Relaxed structures from a DFT study of an O vacancy holding one H in amorphous In-Ga-Zn oxide (In:Ga:Zn = 1:3:2)

They can include metastable forms and reference structures, such as a clean host or a free molecule. Learned potentials proposed many of the starting structures, and made any amorphous part.

A periodic cell (Ga36HIn12O95Zn24, charge +1), relaxed in r2SCAN:
168
Lattice="12.808 0 0 0 12.808 0 0 0 12.808" pbc="T T T"
Ga 4.895 7.622 0.055
O 0.493 2.803 0.19
Ga 4.888 4.456 0.293
Ga 1.892 8.055 0.306
O 1.713 9.936 0.354
O 10.508 1.61 0.516
O 7.387 0.068 0.605
O 10.131 4.629 0.732
O 10.283 7.868 0.749
O 8.072 2.6 0.771
O 4.797 9.298 0.818
Ga 7.923 11.108 0.844
O 4.426 12.202 0.821
In 1.593 1.007 0.879
O 5.144 6.121 1.193
O 5.355 2.968 1.442
O 12.005 10.667 1.397
Ga 6.763 1.556 1.546
In 10.848 12.472 1.519
Ga 10.001 3.015 1.67
O 7.906 7.04 1.661
Zn 9.627 6.169 1.767
Ga 0.474 3.598 1.951
O 2.419 7.721 2.042
O 9.358 10.969 2.07
H 2.277 12.207 2.066
O 0.065 0.277 2.216
O 2.105 2.625 2.169
In 10.789 9.219 2.282
O 6.949 10.415 2.286
Zn 0.801 11.219 2.311
Ga 6.402 6.588 2.53
Ga 5.346 9.538 2.599
Ga 3.873 12.267 2.557
O 0.736 5.234 2.663
O 11.683 3.035 2.753
O 12.36 8.004 2.878
In 3.917 2.998 3.032
Zn 2.479 5.999 3.074
O 10.245 0.618 3.276
O 6.953 1.162 3.336
O 9.029 3.021 3.311
Ga 1.293 8.437 3.314
O 5.728 7.98 3.488
O 4.35 10.807 3.5
O 10.077 5.973 3.625
O 3.856 0.919 3.72
Zn 7.206 3.429 3.68
O 3.962 4.989 3.683
Ga 8.233 10.469 3.678
O 1.295 10.17 3.81
O 6.954 5.416 3.895
O 9.555 9.177 3.936
In 12.18 1.133 4.035
Ga 8.676 1.013 4.104
In 12.244 6.284 4.108
O 5.49 3.061 4.537
Zn 10.598 3.77 4.452
O 1.595 7.135 4.609
Ga 8.604 5.87 4.77
O 1.132 1.938 4.909
O 8.64 11.975 4.901
O 12.114 11.979 4.982
Zn 5.492 1.182 5.094
O 7.081 9.947 5.127
Ga 5.113 4.849 5.198
Ga 2.593 0.979 5.26
Ga 0.774 10.996 5.406
O 12.034 4.79 5.502
Zn 6.093 8.32 5.534
O 4.174 8.81 5.545
O 2.328 11.992 5.521
O 11.303 2.216 5.647
O 11.451 7.701 5.64
Ga 9.805 8.495 5.603
In 4.085 10.806 5.708
O 9.219 4.495 5.789
O 8.379 1.656 5.851
O 8.362 7.347 5.885
Zn 10.477 11.65 5.877
O 5.647 12.285 5.977
Zn 0.303 3.285 6.127
Ga 7.268 11.461 6.154
In 2.889 7.37 6.292
O 3.895 1.412 6.476
O 6.484 4.672 6.466
O 4.151 5.726 6.529
Zn 7.846 3.397 6.739
O 9.923 9.976 6.711
Ga 10.013 1.663 6.801
O 0.605 9.863 6.81
Ga 12.556 8.222 6.961
Zn 10.662 4.908 7.125
O 1.834 3.703 7.257
O 1.062 7.016 7.412
O 10.491 0.054 7.518
O 6.365 7.889 7.481
Ga 4.034 0.201 7.884
Ga 8.052 7.106 7.884
O 3.767 11.197 7.854
O 7.664 11.304 7.942
O 9.559 2.982 7.998
O 9.866 6.441 8.003
Zn 0.972 5.214 8.105
O 12.11 4.161 8.197
In 5.435 4.975 8.217
O 3.352 8.264 8.174
Ga 9.118 10.247 8.342
Ga 2.46 2.742 8.639
O 11.861 8.638 8.633
O 2.548 0.905 8.786
O 6.88 3.097 8.768
Ga 5.045 7.95 8.761
Zn 0.224 10.255 8.819
O 7.303 5.86 9.047
O 5.346 0.566 9.134
O 4.135 3.444 9.145
O 8.84 8.572 9.088
Ga 10.492 7.595 9.267
Zn 1.777 7.781 9.254
Ga 11.114 12.726 9.256
Ga 8.544 2.61 9.446
Ga 3.438 10.23 9.428
O 0.003 12.042 9.404
Zn 7.053 12.37 9.469
Ga 5.498 2.32 9.695
Ga 12.146 3.188 9.713
O 4.85 6.343 9.735
O 9.996 11.2 9.684
O 1.73 9.603 9.847
O 1.566 5.952 9.915
O 5.034 9.391 9.894
O 8.444 0.866 10.044
O 1.175 2.849 10.063
O 11.338 1.551 10.181
In 1.669 0.08 10.488
Zn 3.306 5.859 10.847
Ga 6.894 6.188 10.806
O 11.079 6.851 10.834
O 3.349 11.519 10.923
O 8.951 3.371 11.068
O 11.642 4.294 11.121
Zn 0.058 5.807 11.089
Zn 6.416 9.745 11.185
O 6.444 11.636 11.161
Ga 9.887 10.573 11.429
O 5.896 1.978 11.463
O 8.603 6.186 11.606
O 11.496 9.688 11.571
In 4.864 0.138 11.684
O 6.053 4.785 11.703
Ga 9.94 4.894 11.679
Zn 2.112 3.124 11.773
O 6.414 7.783 11.767
O 2.859 1.255 11.959
Zn 7.252 3.409 12.045
O 3.282 7.496 12.019
In 8.813 1.044 12.084
Zn 11.983 1.676 12.068
Ga 11.542 7.973 12.232
O 8.332 9.833 12.248
O 0.381 12.734 12.199
O 3.262 4.523 12.294
Zn 0.113 10.773 12.372
O 9.922 12.09 12.409
O 0.384 7.23 12.473
Zn 8.31 7.815 12.752
Zn 3.492 10.6 12.776

A periodic cell (Ga36HIn12O95Zn24, charge +1), relaxed in HSE06:
168
Lattice="12.808 0 0 0 12.808 0 0 0 12.808" pbc="T T T"
Ga 4.906 7.615 0.061
O 0.486 2.799 0.201
Ga 4.899 4.466 0.295
Ga 1.893 8.047 0.309
O 1.719 9.921 0.34
O 10.503 1.598 0.524
O 7.372 0.052 0.607
O 10.114 4.612 0.749
O 8.062 2.573 0.752
O 10.294 7.875 0.758
O 4.806 9.289 0.818
O 4.42 12.195 0.815
In 1.577 1.007 0.882
Ga 7.935 11.105 0.854
O 5.163 6.121 1.202
O 5.359 2.966 1.433
O 11.999 10.672 1.42
In 10.842 12.467 1.535
Ga 6.769 1.546 1.55
Ga 10.01 3 1.682
O 7.913 7.042 1.661
Zn 9.631 6.168 1.775
Ga 0.471 3.589 1.961
O 2.399 7.71 2.045
H 2.272 12.22 2.036
O 9.363 10.964 2.078
O 0.055 0.285 2.219
O 2.105 2.62 2.161
In 10.796 9.215 2.286
O 6.962 10.408 2.292
Zn 0.78 11.236 2.345
Ga 6.419 6.592 2.539
Ga 3.871 12.258 2.545
Ga 5.355 9.54 2.594
O 0.719 5.222 2.678
O 11.683 3.025 2.756
O 12.351 8.003 2.903
In 3.92 2.987 3.006
Zn 2.461 5.991 3.087
O 10.245 0.617 3.28
O 6.96 1.163 3.333
O 9.024 3.01 3.306
Ga 1.286 8.43 3.317
O 5.734 7.984 3.482
O 4.352 10.804 3.486
O 10.084 5.957 3.633
O 3.844 0.914 3.698
Zn 7.202 3.44 3.687
O 3.934 4.956 3.691
Ga 8.243 10.465 3.682
O 1.289 10.161 3.812
O 6.979 5.418 3.891
O 9.574 9.185 3.938
In 12.172 1.134 4.037
Ga 8.676 1.018 4.106
In 12.239 6.282 4.116
O 5.473 3.047 4.515
Zn 10.589 3.769 4.461
O 1.6 7.139 4.614
Ga 8.613 5.872 4.778
O 1.124 1.924 4.9
O 8.641 11.976 4.896
O 12.123 11.984 4.976
Zn 5.478 1.167 5.079
O 7.111 9.938 5.136
Ga 2.587 0.969 5.238
Ga 5.063 4.805 5.214
Ga 0.776 10.998 5.4
O 12.029 4.792 5.501
Zn 6.086 8.335 5.533
O 4.169 8.828 5.542
O 2.331 11.984 5.502
O 11.302 2.215 5.644
O 11.452 7.7 5.649
Ga 9.813 8.502 5.606
In 4.084 10.815 5.701
O 8.39 1.658 5.85
O 9.207 4.495 5.803
O 8.384 7.346 5.891
Zn 10.483 11.658 5.874
O 5.654 12.261 5.942
Zn 0.31 3.288 6.11
Ga 7.276 11.458 6.148
In 2.899 7.379 6.284
O 3.882 1.387 6.455
O 6.432 4.614 6.47
O 4.139 5.731 6.524
O 9.934 9.985 6.707
Ga 10.016 1.668 6.801
Zn 7.846 3.395 6.767
O 0.601 9.87 6.798
Ga 12.566 8.229 6.953
Zn 10.659 4.917 7.133
O 1.818 3.7 7.265
O 1.073 7.026 7.397
O 10.512 0.066 7.517
O 6.365 7.882 7.476
O 3.758 11.21 7.843
Ga 4.008 0.209 7.884
Ga 8.056 7.125 7.892
O 7.685 11.32 7.932
O 9.555 2.964 8.01
O 9.857 6.449 8.016
Zn 0.966 5.224 8.106
O 12.101 4.182 8.218
In 5.427 4.985 8.218
O 3.366 8.272 8.152
Ga 9.138 10.269 8.337
O 11.865 8.653 8.614
Ga 2.451 2.757 8.652
O 2.548 0.923 8.81
O 6.895 3.105 8.791
Ga 5.045 7.94 8.755
Zn 0.248 10.263 8.801
O 5.357 0.576 9.079
O 4.142 3.439 9.114
O 7.282 5.89 9.053
O 8.854 8.594 9.072
Zn 1.793 7.787 9.229
Ga 11.146 12.736 9.247
Ga 10.5 7.615 9.253
Ga 3.452 10.233 9.411
O 0.028 12.052 9.399
Ga 8.551 2.597 9.46
Zn 7.043 12.377 9.461
Ga 5.494 2.312 9.664
Ga 12.151 3.209 9.729
O 4.82 6.336 9.711
O 10.013 11.217 9.688
O 1.75 9.61 9.823
O 1.557 5.973 9.915
O 5.036 9.384 9.879
O 8.429 0.87 10.082
O 1.18 2.895 10.071
O 11.361 1.558 10.177
In 1.682 0.064 10.499
Ga 6.928 6.18 10.823
O 11.097 6.9 10.817
Zn 3.294 5.859 10.852
O 3.356 11.524 10.912
O 8.939 3.367 11.075
O 11.627 4.318 11.124
Zn 0.042 5.838 11.081
O 6.416 11.637 11.142
Zn 6.415 9.744 11.174
O 5.848 1.969 11.438
Ga 9.887 10.588 11.431
O 8.633 6.191 11.606
O 11.487 9.707 11.596
In 4.859 0.131 11.693
O 6.075 4.795 11.721
Ga 9.926 4.862 11.704
Zn 2.115 3.114 11.793
O 6.419 7.773 11.764
O 2.84 1.239 11.973
Zn 7.219 3.36 12.018
O 3.291 7.482 12.041
In 8.808 1.028 12.107
Zn 11.981 1.657 12.075
Ga 11.54 7.987 12.232
O 8.332 9.844 12.246
O 0.385 12.73 12.198
O 3.281 4.512 12.292
Zn 0.115 10.771 12.399
O 9.907 12.085 12.436
O 0.375 7.241 12.487
Zn 8.319 7.819 12.757
Zn 3.492 10.59 12.771
